Relaxed point defects in CsAgLa2Te4 (P21/c)

Each is one defect in a periodic cell, named by the atoms that it adds and removes. Nearby atoms may have rearranged, and its site needn't be the most stable one. Unless it was free, the lattice is the bulk crystal's, which may come from another functional.

One Te vacancy (Ag8Cs8La16Te31, charge +2), relaxed in r2SCAN+rVV10:
63
Lattice="1.3034 9.3366 -7.9877 1.3034 -9.3366 -7.9877 -16.3086 0 0.0035" pbc="T T T"
La -1.295 -1.159 -14.528
Cs -5.823 1.179 -13.971
La -10.439 -1.354 -13.201
Te 0.277 -3.469 -12.963
Te 0.436 1.137 -12.924
Ag -13.287 -3.557 -12.392
Te -3.456 -1.158 -12.168
Te -3.435 3.508 -12.238
Te -9.031 1.188 -11.866
Te -8.942 -3.578 -11.691
Ag 0.846 3.532 -11.527
Te -12.721 -1.162 -11.023
Te -12.647 3.524 -10.985
La -1.913 -3.511 -10.579
La -1.842 1.2 -10.596
La -1.947 5.823 -10.583
Cs -6.508 -1.126 -9.974
Cs -6.49 3.471 -9.987
Cs -6.456 -5.856 -9.918
La -11.148 1.158 -9.394
La -11.215 -3.52 -9.346
La -11.149 5.877 -9.345
Te -0.372 -1.18 -8.983
Te -0.276 3.566 -8.956
Ag -14.194 7.395 -8.971
Te -0.239 -5.768 -8.943
Ag -13.92 -1.188 -8.462
Te -4.057 1.18 -8.259
Te -4.039 -8.147 -8.211
Te -4.088 -3.484 -8.198
Te -4.106 5.844 -8.183
Te -9.625 -1.176 -7.776
Te -9.609 3.499 -7.78
Te -9.695 -5.897 -7.721
Te -9.711 8.261 -7.68
Ag -0.212 -8.128 -7.583
Ag 0.181 1.185 -7.543
Te -13.407 -3.548 -6.99
Te -13.319 1.176 -7.023
Te -13.351 5.816 -6.947
La -2.511 -5.794 -6.58
La -2.558 -1.126 -6.594
La -2.501 3.492 -6.607
Cs -7.104 1.172 -6.053
Cs -7.154 -3.495 -6.008
Cs -7.165 5.863 -5.999
La -11.823 -1.173 -5.45
La -11.797 3.47 -5.423
La -11.727 -5.616 -5.249
Te -0.93 1.14 -4.961
Te -1.029 -3.434 -4.945
Ag -14.573 -3.448 -4.417
Te -4.754 3.536 -4.262
Te -4.759 -1.155 -4.205
Te -10.19 1.155 -3.835
Te -10.216 -3.422 -3.705
Ag -0.454 3.504 -3.543
Te -13.982 -1.061 -3.039
Te -13.95 3.422 -2.985
La -3.196 1.231 -2.67
Cs -7.773 -1.123 -1.907
La -12.266 1.173 -1.573
Te -1.748 -1.135 -0.982

One Te vacancy (Ag8Cs8La16Te31, charge -2), relaxed in r2SCAN+rVV10:
63
Lattice="1.3034 9.3366 -7.9877 1.3034 -9.3366 -7.9877 -16.3086 0 0.0035" pbc="T T T"
La -1.297 -1.123 -14.602
Cs -5.935 1.213 -14.019
La -10.554 -1.107 -13.396
Te 0.24 -3.447 -12.999
Te 0.311 1.146 -12.967
Ag -13.232 -3.424 -12.468
Te -3.482 -1.144 -12.213
Te -3.434 3.506 -12.233
Te -8.921 -3.473 -11.847
Te -8.972 1.259 -11.828
Ag 0.858 3.515 -11.522
Te -12.712 -1.114 -11.017
Te -12.737 3.41 -10.89
La -1.899 -3.455 -10.575
La -1.853 1.161 -10.569
La -1.873 5.831 -10.634
Cs -6.589 -5.807 -10.022
Cs -6.595 -1.125 -10.012
Cs -6.551 3.507 -10.014
La -11.117 -3.429 -9.467
La -11.271 5.919 -9.524
La -11.13 1.158 -9.411
Te -0.301 -5.775 -8.961
Te -0.338 -1.182 -8.973
Te -0.346 3.536 -8.958
Ag -13.934 8.298 -8.383
Te -4.104 5.864 -8.257
Te -4.108 -8.115 -8.247
Te -4.116 -3.482 -8.212
Te -4.106 1.168 -8.237
Te -9.621 -5.76 -7.765
Te -9.619 3.564 -7.835
Te -9.62 8.201 -7.793
Te -9.61 -1.165 -7.72
Ag 0.237 -8.165 -7.526
Ag 0.259 1.162 -7.528
Ag -13.338 -3.472 -7.21
Te -13.421 5.871 -7.065
Te -13.315 -8.012 -6.988
Te -13.304 1.151 -7.028
La -2.507 -5.81 -6.589
La -2.515 -1.154 -6.617
La -2.548 3.51 -6.615
Cs -7.211 5.872 -6.079
Cs -7.204 -3.478 -5.996
Cs -7.229 1.209 -6.024
La -11.836 3.519 -5.485
La -11.905 -5.601 -5.391
La -11.951 -1.266 -5.409
Te -0.935 -3.472 -5.009
Te -0.994 1.18 -4.979
Ag -14.189 -3.448 -4.586
Te -4.739 -1.146 -4.234
Te -4.769 3.552 -4.244
Te -10.298 1.181 -3.844
Te -10.185 -3.44 -3.719
Ag -0.438 3.543 -3.55
Te -14.147 -0.962 -2.965
Te -13.971 3.535 -3.044
La -3.188 1.222 -2.622
Cs -7.863 -1.087 -2.028
La -12.43 1.205 -1.422
Te -1.735 -1.157 -1.002

One Te vacancy (Ag8Cs8La16Te31, charge +1, atomic moments summing to 0.3 μB), relaxed in r2SCAN+rVV10:
63
Lattice="1.3034 9.3366 -7.9877 1.3034 -9.3366 -7.9877 -16.3086 0 0.0035" pbc="T T T"
La -1.286 -1.121 -14.544
Cs -5.854 1.183 -13.973
La -10.534 -1.193 -13.346
Te 0.261 -3.448 -12.978
Te 0.415 1.171 -12.931
Ag -13.273 -3.533 -12.419
Te -3.428 -1.137 -12.173
Te -3.414 3.515 -12.226
Te -8.984 -3.467 -11.759
Te -8.989 1.168 -11.809
Ag 0.853 3.562 -11.497
Te -12.736 -1.139 -11.021
Te -12.646 3.482 -10.995
La -1.892 -3.486 -10.569
La -1.835 1.213 -10.584
La -1.932 5.843 -10.569
Cs -6.507 -5.79 -9.976
Cs -6.519 -1.138 -9.994
Cs -6.499 3.485 -9.996
La -11.184 -3.485 -9.364
La -11.13 1.151 -9.371
La -11.112 5.84 -9.367
Ag -14.285 7.094 -9.149
Te -0.389 -1.162 -8.954
Te -0.253 -5.77 -8.941
Te -0.292 3.578 -8.938
Ag -13.915 -1.168 -8.448
Te -4.069 -8.134 -8.214
Te -4.078 -3.47 -8.199
Te -4.068 1.198 -8.244
Te -4.092 5.862 -8.177
Te -9.628 -5.852 -7.76
Te -9.583 -1.166 -7.761
Te -9.566 3.487 -7.769
Te -9.643 8.196 -7.703
Ag 0.014 -8.117 -7.545
Ag 0.216 1.207 -7.512
Te -13.411 -3.551 -7.016
Te -13.302 1.179 -6.995
Te -13.338 5.763 -6.984
La -2.508 -5.804 -6.584
La -2.577 -1.111 -6.586
La -2.519 3.511 -6.598
Cs -7.161 -3.498 -5.989
Cs -7.148 1.186 -5.976
Cs -7.17 5.874 -5.967
La -11.801 -5.801 -5.387
La -11.786 -1.201 -5.415
La -11.754 3.485 -5.378
Te -1.05 -3.428 -4.959
Te -0.962 1.167 -4.949
Ag -14.574 -3.494 -4.429
Te -4.748 -1.146 -4.185
Te -4.733 3.557 -4.232
Te -10.243 -3.545 -3.778
Te -10.249 1.143 -3.728
Ag -0.428 3.54 -3.547
Te -13.977 -1.118 -3.035
Te -13.944 3.462 -2.975
La -3.192 1.24 -2.622
Cs -7.822 -1.182 -1.949
La -12.397 1.157 -1.396
Te -1.73 -1.114 -0.966

One Te vacancy (Ag8Cs8La16Te31, charge -1, atomic moments summing to 0.5 μB), relaxed in r2SCAN+rVV10:
63
Lattice="1.3034 9.3366 -7.9877 1.3034 -9.3366 -7.9877 -16.3086 0 0.0035" pbc="T T T"
La -1.286 -1.152 -14.597
Cs -5.909 1.206 -13.989
La -10.607 -1.156 -13.368
Te 0.237 -3.477 -12.98
Te 0.328 1.106 -12.955
Ag -13.263 -3.453 -12.463
Te -3.457 -1.168 -12.191
Te -3.416 3.464 -12.197
Te -9.003 1.206 -11.767
Te -9.028 -3.46 -11.74
Ag 0.839 3.466 -11.509
Te -12.675 -5.81 -10.987
Te -12.794 -1.119 -10.994
Te -12.701 3.535 -11.032
La -1.903 -3.492 -10.56
La -1.814 1.125 -10.551
La -1.86 5.803 -10.621
Cs -6.551 -5.782 -9.969
Cs -6.555 -1.155 -9.99
Cs -6.527 3.469 -9.976
La -11.237 -3.394 -9.394
La -11.233 1.167 -9.393
La -11.233 5.889 -9.447
Te -0.313 -5.8 -8.95
Te -0.403 8.15 -8.979
Te -0.258 -1.25 -8.926
Te -0.321 3.512 -8.942
Ag -13.894 8.236 -8.488
Te -4.108 -8.144 -8.234
Te -4.102 -3.499 -8.188
Te -4.073 1.129 -8.231
Te -4.093 5.83 -8.233
Te -9.689 -5.739 -7.761
Te -9.578 -1.146 -7.762
Te -9.651 3.522 -7.804
Ag -13.772 -2 -7.692
Te -9.644 8.191 -7.742
Ag 0.203 -8.176 -7.525
Ag 0.217 1.143 -7.511
Te -13.422 5.841 -7.055
Te -13.324 -8.072 -7.006
Te -13.331 1.139 -6.991
La -2.502 -5.839 -6.572
La -2.499 -1.193 -6.585
La -2.533 3.475 -6.604
Cs -7.178 -3.499 -5.975
Cs -7.183 1.18 -6.02
Cs -7.218 5.84 -6.002
La -11.752 -1.165 -5.36
La -11.844 3.507 -5.435
La -11.817 -5.771 -5.345
Ag -14.083 -3.364 -5.283
Te -0.908 -3.514 -4.995
Te -0.982 1.144 -4.952
Te -4.736 -1.179 -4.21
Te -4.761 3.525 -4.235
Te -10.242 1.241 -3.769
Te -10.197 -3.501 -3.714
Ag -0.454 3.51 -3.533
Te -14.043 -1.104 -3.058
La -3.186 1.19 -2.609
Cs -7.848 -1.15 -1.989
La -12.459 1.16 -1.416

One Cs vacancy (Ag8Cs7La16Te32, charge -1), relaxed in r2SCAN+rVV10:
63
Lattice="1.3034 9.3366 -7.9877 1.3034 -9.3366 -7.9877 -16.3086 0 0.0035" pbc="T T T"
La -1.28 -1.142 -14.585
La -10.523 -1.177 -13.365
Te 0.261 -3.486 -12.983
Te 0.345 1.137 -12.953
Ag -13.256 -3.5 -12.444
Te -3.416 -1.147 -12.2
Te -3.409 3.472 -12.244
Te -8.973 1.17 -11.8
Te -8.952 -3.51 -11.724
Ag 0.859 3.51 -11.52
Te -12.745 -1.132 -11.01
Te -12.66 3.487 -10.989
La -1.922 -3.506 -10.599
La -1.87 1.18 -10.605
La -1.928 5.802 -10.601
Cs -6.512 -1.106 -10.09
Cs -6.497 3.444 -10.103
Cs -6.534 -5.891 -9.885
La -11.178 -3.496 -9.367
La -11.117 1.151 -9.395
La -11.173 5.871 -9.366
Te -0.306 -5.803 -8.962
Te -0.395 -1.193 -8.967
Te -0.313 3.535 -8.951
Te -0.392 8.139 -8.982
Ag -13.912 -1.155 -8.446
Ag -13.91 8.173 -8.45
Te -4.065 -8.163 -8.219
Te -4.108 -3.486 -8.213
Te -4.095 1.168 -8.239
Te -4.106 5.821 -8.211
Te -9.632 -5.851 -7.77
Te -9.583 3.512 -7.783
Te -9.591 -1.177 -7.743
Te -9.642 8.195 -7.724
Ag 0.215 -8.176 -7.532
Ag 0.211 1.165 -7.527
Te -13.308 -8.143 -6.995
Te -13.386 -3.519 -7.014
Te -13.301 1.198 -6.991
Te -13.388 5.801 -7.02
La -2.531 -5.853 -6.605
La -2.585 -1.15 -6.594
La -2.533 3.483 -6.603
Cs -7.184 -3.617 -5.988
Cs -7.166 1.168 -6.002
Cs -7.182 5.954 -5.981
La -11.772 -5.818 -5.387
La -11.821 -1.18 -5.382
La -11.769 3.529 -5.396
Te -1.046 -3.471 -4.992
Te -0.971 1.133 -4.968
Ag -14.565 -3.495 -4.454
Te -4.774 -1.179 -4.203
Te -4.765 3.51 -4.241
Te -10.257 1.174 -3.789
Te -10.255 -3.484 -3.736
Ag -0.438 3.5 -3.538
Te -14.038 -1.128 -3.031
Te -13.954 3.477 -3.022
La -3.187 1.182 -2.6
Cs -7.853 -1.108 -1.881
La -12.428 1.157 -1.382

One Ag vacancy (Ag7Cs8La16Te32, charge -1), relaxed in r2SCAN+rVV10:
63
Lattice="1.3034 9.3366 -7.9877 1.3034 -9.3366 -7.9877 -16.3086 0 0.0035" pbc="T T T"
La -1.243 -1.139 -14.615
Cs -5.869 1.175 -13.982
La -10.562 -1.186 -13.403
Te 0.255 -3.477 -12.972
Te 0.327 1.151 -12.957
Ag -13.241 -3.514 -12.464
Te -3.449 -1.166 -12.198
Te -3.438 3.515 -12.229
Te -8.959 1.163 -11.774
Te -8.961 -3.496 -11.731
Ag 0.867 3.512 -11.517
Te -12.734 -1.144 -11.007
Te -12.654 3.468 -10.994
La -1.921 -3.52 -10.589
La -1.871 1.191 -10.601
La -1.891 5.862 -10.557
Cs -6.524 -5.832 -10
Cs -6.53 -1.163 -9.984
Cs -6.516 3.497 -9.998
La -11.177 -3.487 -9.372
La -11.129 1.143 -9.384
La -11.207 5.861 -9.363
Te -0.323 -5.801 -8.957
Te -0.4 -1.189 -8.983
Te -0.32 3.529 -8.955
Te -0.349 8.158 -8.961
Ag -13.907 -1.167 -8.447
Te -4.108 -8.153 -8.234
Te -4.108 -3.495 -8.201
Te -4.099 1.167 -8.243
Te -4.104 5.831 -8.194
Te -9.604 -5.844 -7.789
Te -9.601 3.488 -7.78
Te -9.601 -1.172 -7.747
Te -9.596 8.167 -7.731
Ag 0.257 -8.177 -7.524
Ag 0.22 1.162 -7.524
Te -13.288 -8.164 -7.017
Te -13.388 -3.536 -7.027
Te -13.299 1.186 -7.007
Te -13.355 5.818 -7.013
La -2.521 -5.844 -6.602
La -2.57 -1.146 -6.595
La -2.522 3.484 -6.602
Cs -7.193 -3.507 -5.984
Cs -7.173 1.164 -6.002
Cs -7.191 5.833 -5.981
La -11.808 -5.845 -5.416
La -11.849 -1.19 -5.356
La -11.797 3.533 -5.401
Te -1.046 -3.472 -4.987
Te -0.972 1.139 -4.966
Ag -14.547 -3.495 -4.447
Te -4.756 -1.165 -4.216
Te -4.747 3.501 -4.243
Te -10.249 1.161 -3.777
Te -10.266 -3.513 -3.746
Ag -0.433 3.507 -3.53
Te -14.012 -1.162 -3
Te -13.954 3.479 -2.997
La -3.156 1.158 -2.579
Cs -7.842 -1.174 -1.985
La -12.463 1.115 -1.399

One La vacancy (Ag8Cs8La15Te32, charge -3), relaxed in r2SCAN+rVV10:
63
Lattice="1.3034 9.3366 -7.9877 1.3034 -9.3366 -7.9877 -16.3086 0 0.0035" pbc="T T T"
La -1.257 -1.149 -14.58
Cs -5.886 1.167 -14.092
La -10.539 -1.128 -13.289
Te 0.235 -3.479 -12.978
Te 0.31 1.156 -12.962
Ag -13.211 -3.433 -12.386
Te -3.433 -1.137 -12.173
Te -3.425 3.47 -12.202
Te -8.848 1.175 -11.915
Te -8.955 -3.502 -11.732
Ag 0.973 3.517 -11.505
Te -12.701 -1.109 -11.011
Te -12.604 3.408 -10.96
La -1.915 -3.506 -10.589
La -1.832 1.179 -10.566
La -1.914 5.817 -10.596
Cs -6.585 -5.814 -10.029
Cs -6.666 -1.107 -9.968
Cs -6.64 3.443 -9.973
La -11.167 -3.39 -9.363
La -11.177 5.771 -9.356
Te -0.351 -5.813 -8.976
Te -0.4 -1.198 -8.961
Te -0.333 3.534 -8.959
Te -0.412 8.151 -8.988
Ag -13.815 -1.142 -8.459
Ag -13.861 8.164 -8.466
Te -4.084 -8.165 -8.251
Te -4.124 -3.494 -8.216
Te -4.087 1.171 -8.24
Te -4.116 5.845 -8.209
Te -9.61 -5.864 -7.823
Te -9.625 8.188 -7.77
Te -9.515 3.666 -7.672
Te -9.53 -1.31 -7.631
Ag 0.219 -8.173 -7.525
Ag 0.291 1.164 -7.499
Te -13.336 -8.134 -7.027
Te -13.414 -3.543 -7.023
Te -13.295 1.182 -6.99
Te -13.423 5.818 -7.011
La -2.52 -5.835 -6.592
La -2.574 -1.152 -6.602
La -2.529 3.492 -6.604
Cs -7.277 1.17 -6.089
Cs -7.23 -3.633 -5.937
Cs -7.23 5.973 -5.93
La -11.804 -1.17 -5.466
La -11.766 3.491 -5.495
La -11.765 -5.857 -5.33
Te -1.063 -3.471 -4.987
Te -1.015 1.151 -4.97
Ag -14.475 -3.601 -4.398
Te -4.766 3.51 -4.254
Te -4.778 -1.174 -4.224
Te -10.228 1.169 -3.78
Te -10.248 -3.505 -3.724
Ag -0.383 3.515 -3.533
Te -14.048 -1.157 -3.045
Te -13.942 3.493 -3.013
La -3.19 1.183 -2.623
Cs -7.9 -1.183 -2.014
La -12.456 1.13 -1.429

One La vacancy (Ag8Cs8La15Te32, charge -2, atomic moments summing to 0.6 μB), relaxed in r2SCAN+rVV10:
63
Lattice="1.3034 9.3366 -7.9877 1.3034 -9.3366 -7.9877 -16.3086 0 0.0035" pbc="T T T"
La -1.261 -1.146 -14.581
Cs -5.897 1.164 -14.062
La -10.548 -1.117 -13.285
Te 0.244 -3.476 -12.978
Te 0.329 1.157 -12.955
Ag -13.226 -3.419 -12.38
Te -3.447 -1.148 -12.185
Te -3.438 3.485 -12.217
Te -8.86 1.174 -11.896
Te -8.946 -3.483 -11.724
Ag 0.98 3.52 -11.511
Te -12.708 -1.11 -10.982
Te -12.595 3.394 -10.946
La -1.918 -3.508 -10.594
La -1.847 1.185 -10.586
La -1.92 5.822 -10.6
Cs -6.57 -5.815 -10.014
Cs -6.641 -1.106 -9.963
Cs -6.625 3.446 -9.966
La -11.171 -3.407 -9.355
La -11.216 5.794 -9.366
Te -0.334 -5.807 -8.972
Te -0.382 -1.19 -8.972
Te -0.316 3.542 -8.966
Te -0.404 8.152 -8.987
Ag -13.868 8.164 -8.492
Ag -13.824 -1.143 -8.44
Te -4.084 -8.161 -8.256
Te -4.117 -3.494 -8.211
Te -4.081 1.172 -8.239
Te -4.119 5.848 -8.21
Te -9.616 -5.866 -7.818
Te -9.637 8.163 -7.758
Te -9.605 3.595 -7.696
Te -9.556 -1.287 -7.645
Ag 0.21 -8.169 -7.524
Ag 0.279 1.179 -7.527
Te -13.331 -8.139 -7.039
Te -13.405 -3.543 -7.011
Te -13.284 1.188 -7.012
Te -13.422 5.829 -7.002
La -2.52 -5.836 -6.594
La -2.569 -1.155 -6.605
La -2.526 3.5 -6.609
Cs -7.257 1.169 -6.073
Cs -7.235 -3.596 -5.961
Cs -7.234 5.905 -5.968
La -11.756 -1.217 -5.435
La -11.766 3.552 -5.428
La -11.771 -5.872 -5.334
Te -1.052 -3.468 -4.985
Te -0.964 1.149 -4.984
Ag -14.496 -3.628 -4.392
Te -4.759 3.506 -4.256
Te -4.769 -1.164 -4.226
Te -10.237 1.177 -3.791
Te -10.252 -3.523 -3.706
Ag -0.403 3.516 -3.532
Te -14.044 -1.155 -3.078
Te -13.953 3.484 -3.017
La -3.177 1.185 -2.625
Cs -7.888 -1.17 -2.011
La -12.444 1.137 -1.428

One interstitial Te atom (Ag8Cs8La16Te33, charge -2), relaxed in r2SCAN+rVV10:
65
Lattice="1.3034 9.3366 -7.9877 1.3034 -9.3366 -7.9877 -16.3086 0 0.0035" pbc="T T T"
La -1.337 -1.129 -14.688
Cs -5.799 1.287 -14.016
La -10.423 -1.126 -13.412
Te 0.31 0.762 -12.889
Ag -13.203 -3.421 -12.471
Te -3.302 3.527 -12.349
Te -3.487 -1.168 -12.236
Te -8.952 1.303 -11.869
Te -8.804 -3.434 -11.782
Ag 1.061 3.058 -11.372
Te -12.617 -1.032 -11.099
La -1.839 -3.497 -10.651
La -1.869 1.184 -10.658
La -1.987 5.889 -10.642
Te -12.541 3.544 -10.468
Cs -6.478 3.564 -10.157
Cs -6.457 -1.109 -10.022
Cs -6.454 -5.772 -9.943
La -11.051 -3.407 -9.442
La -10.943 1.172 -9.359
La -10.994 5.963 -9.356
Te -0.255 -5.852 -9.222
Te -0.369 -1.161 -9.012
Te -0.307 3.577 -9.044
Ag -13.873 -0.875 -8.603
Ag -13.869 8.051 -8.582
Te -4.134 1.29 -8.33
Te -3.97 -8.001 -8.227
Te -3.966 -3.535 -8.219
Te -4.167 5.827 -8.249
Te -9.411 3.569 -7.766
Te -9.675 -5.769 -7.699
Te -9.414 -1.135 -7.742
Te -9.452 8.284 -7.733
Ag 0.295 1.216 -7.616
Ag 0.216 -8.173 -7.499
Te -13.166 -3.185 -7.21
Te -13.22 -8.285 -7.146
Te -13.214 1.308 -6.986
Te -13.281 5.822 -7.025
La -2.642 -1.054 -6.682
La -2.485 3.523 -6.665
La -2.071 -5.722 -6.478
Cs -7.117 -3.539 -6.029
Cs -7.105 1.255 -6.022
Cs -7.104 5.882 -6.011
Te -15.321 -5.565 -5.793
La -12.187 -5.715 -5.385
La -11.699 -1.094 -5.434
La -11.651 3.588 -5.418
Te -0.928 1.185 -5.069
Te -0.992 5.911 -5.106
Te -1.176 -2.961 -4.81
Te -4.866 -1.102 -4.273
Te -4.714 3.55 -4.308
Ag -14.741 -3.452 -4.037
Te -10.249 -3.493 -3.83
Te -10.121 1.257 -3.786
Ag -0.326 3.562 -3.749
Te -13.905 -1.046 -3.077
Te -13.858 3.547 -3.063
La -3.159 1.189 -2.683
Cs -7.783 -1.086 -2.002
La -12.341 1.236 -1.415
Te -1.681 -1.169 -1.031

One interstitial Te atom (Ag8Cs8La16Te33, charge -1, atomic moments summing to 0.6 μB), loosely relaxed in r2SCAN+rVV10:
65
Lattice="1.3034 9.3366 -7.9877 1.3034 -9.3366 -7.9877 -16.3086 0 0.0035" pbc="T T T"
La -1.345 -1.179 -14.711
Cs -5.799 1.315 -14.004
La -10.44 -1.104 -13.366
Te 0.289 0.692 -12.915
Ag -13.224 -3.38 -12.461
Te -3.471 -1.182 -12.253
Te -3.29 3.525 -12.333
Te -8.962 1.314 -11.832
Te -8.88 -3.405 -11.714
Ag 1.039 3.001 -11.371
Te -12.581 -5.743 -11.016
Te -12.647 -1 -11.049
La -1.854 -3.534 -10.675
La -1.881 1.148 -10.669
La -1.893 5.836 -10.654
Te -12.541 3.7 -10.589
Cs -6.478 3.544 -10.135
Cs -6.454 -5.748 -9.95
Cs -6.476 -1.113 -9.998
La -11.132 -3.36 -9.384
La -11.014 1.26 -9.358
Te -0.275 -5.89 -9.257
La -10.984 6.029 -9.319
Te -0.361 -1.196 -9.053
Te -0.292 3.521 -9.042
Ag -13.887 -0.877 -8.541
Ag -13.89 8.118 -8.535
Te -3.986 -8.06 -8.256
Te -4.093 1.23 -8.32
Te -4.106 5.788 -8.292
Te -3.955 -3.542 -8.216
Te -9.5 -1.081 -7.751
Te -9.673 -5.707 -7.695
Te -9.467 3.595 -7.748
Te -9.475 8.333 -7.693
Ag 0.298 1.153 -7.62
Ag 0.219 -8.215 -7.505
Te -13.226 -8.222 -7.105
Te -13.263 -3.167 -7.049
Te -13.225 1.357 -6.979
Te -13.281 5.874 -7.008
La -2.577 -1.108 -6.698
La -2.473 3.482 -6.67
La -2.152 -5.802 -6.542
Cs -7.117 -3.501 -6.041
Cs -7.101 1.226 -6.026
Cs -7.13 5.876 -6.005
Te 0.906 -5.725 -5.839
La -12.075 -5.712 -5.378
La -11.703 -1.021 -5.376
La -11.683 3.641 -5.386
Te -0.919 1.128 -5.08
Te -1 5.879 -5.119
Te -1.014 -3.101 -4.878
Ag -14.518 -3.332 -4.334
Te -4.756 -1.164 -4.277
Te -4.707 3.514 -4.328
Te -10.232 -3.44 -3.809
Te -10.134 1.303 -3.766
Ag -0.344 3.515 -3.778
Te -13.9 -0.976 -3.02
La -3.154 1.168 -2.709
Cs -7.764 -1.098 -2.013
La -12.329 1.293 -1.395
Te -1.679 -1.189 -1.053

One interstitial Cs atom (Ag8Cs9La16Te32, charge +1), relaxed in r2SCAN+rVV10:
65
Lattice="1.3034 9.3366 -7.9877 1.3034 -9.3366 -7.9877 -16.3086 0 0.0035" pbc="T T T"
Te -11.904 1.105 -14.964
La -1.264 -1.266 -14.634
Cs -5.884 1.113 -14.003
La -10.474 -1.194 -13.343
Te 0.33 1.078 -13.042
Ag -13.249 -3.442 -12.414
Te -3.442 -1.222 -12.247
Te -3.487 3.353 -12.245
Te -8.891 -3.47 -11.723
Te -8.93 1.191 -11.741
Ag 0.776 3.382 -11.452
Te -12.668 3.622 -11.058
Te -12.717 -1.059 -11.022
Te -12.664 -5.761 -10.895
La -1.961 -3.593 -10.689
La -1.838 1.056 -10.596
La -2.029 5.654 -10.58
Cs -6.456 -5.788 -9.966
Cs -6.494 -1.165 -10
Cs -6.533 3.452 -9.94
La -11.084 -3.366 -9.393
La -11.16 1.243 -9.375
Te -0.671 -6.125 -9.28
La -11.19 5.946 -9.349
Te -0.434 7.945 -9.106
Te -0.351 -1.359 -8.999
Te -0.32 3.407 -8.933
Ag -13.896 -0.993 -8.48
Ag -13.964 8.165 -8.486
Te -4.133 -8.282 -8.256
Te -4.054 1.074 -8.269
Te -4.09 -3.548 -8.235
Te -4.131 5.74 -8.184
Te -9.555 -5.769 -7.767
Te -9.534 -1.024 -7.772
Te -9.648 3.573 -7.768
Te -9.586 8.195 -7.727
Ag 0.199 -8.521 -7.646
Ag 0.246 1.005 -7.547
Te -13.405 5.847 -7.004
Te -12.974 -3.145 -6.877
Te -13.291 1.295 -6.949
La -2.687 -5.949 -6.638
Cs -15.215 -5.519 -6.58
La -2.553 -1.248 -6.631
La -2.513 3.375 -6.609
Cs -7.154 1.19 -6.055
Cs -7.205 -3.543 -6.042
Cs -7.191 5.814 -6.003
La -11.798 3.609 -5.357
La -11.599 -5.754 -5.316
La -11.606 -0.92 -5.26
Te -0.963 1.003 -4.997
Te -1.027 5.778 -5.023
Te -1.103 -3.506 -4.85
Ag -14.478 -3.192 -4.333
Te -4.856 -1.388 -4.331
Te -4.786 3.42 -4.333
Te -10.208 -3.433 -3.673
Te -10.124 1.38 -3.684
Ag -0.393 3.398 -3.644
Te -13.98 -0.911 -2.986
La -3.359 0.922 -2.792
Cs -7.829 -1.185 -1.969
La -12.358 1.238 -1.346

One interstitial Ag atom (Ag9Cs8La16Te32, charge +1), relaxed in r2SCAN+rVV10:
65
Lattice="1.3034 9.3366 -7.9877 1.3034 -9.3366 -7.9877 -16.3086 0 0.0035" pbc="T T T"
La -1.285 -1.158 -14.585
Cs -5.892 1.166 -13.992
La -10.557 -1.187 -13.384
Te 0.227 -3.481 -12.958
Te 0.307 1.123 -12.946
Ag -13.281 -3.499 -12.456
Te -3.467 -1.179 -12.199
Te -3.472 3.504 -12.235
Te -8.973 -3.499 -11.76
Te -8.968 1.149 -11.771
Ag 0.845 3.453 -11.499
Te -12.759 -1.133 -11.029
Te -12.678 3.477 -11.005
La -1.972 -3.531 -10.613
La -1.925 1.2 -10.613
La -1.965 5.803 -10.554
Cs -6.541 -5.837 -9.992
Cs -6.557 -1.181 -9.973
Cs -6.548 3.494 -9.99
La -11.163 -3.481 -9.423
La -11.152 1.15 -9.389
La -11.21 5.858 -9.376
Te -0.328 -5.856 -8.977
Te -0.398 -1.18 -9.002
Te -0.341 3.517 -8.957
Te -0.418 8.135 -8.992
Ag -13.862 -1.15 -8.464
Ag -13.93 8.182 -8.454
Te -4.115 -8.173 -8.241
Te -4.097 -3.509 -8.187
Te -4.12 1.16 -8.239
Te -4.13 5.825 -8.196
Te -9.629 -5.825 -7.781
Te -9.639 3.501 -7.791
Te -9.644 -1.172 -7.734
Te -9.637 8.169 -7.745
Ag 0.203 -8.221 -7.499
Ag 0.13 -3.521 -7.52
Ag 0.19 1.181 -7.499
Te -13.326 -8.136 -6.999
Te -13.356 -3.535 -7.016
Te -13.334 1.185 -6.998
Te -13.427 5.809 -7.034
La -2.565 -5.876 -6.589
La -2.613 -1.141 -6.589
La -2.538 3.472 -6.592
Cs -7.211 -3.499 -5.979
Cs -7.199 1.165 -6.007
Cs -7.206 5.83 -6.003
La -11.774 -5.853 -5.369
La -11.832 -1.152 -5.352
La -11.816 3.531 -5.407
Te -0.987 1.112 -4.951
Te -1.046 -3.481 -4.948
Ag -14.507 -3.482 -4.418
Te -4.776 -1.183 -4.201
Te -4.77 3.488 -4.246
Te -10.293 -3.499 -3.754
Te -10.278 1.183 -3.791
Ag -0.441 3.491 -3.571
Te -14.067 -1.111 -3.03
Te -13.98 3.488 -3.008
La -3.225 1.146 -2.625
Cs -7.865 -1.167 -1.994
La -12.453 1.156 -1.397
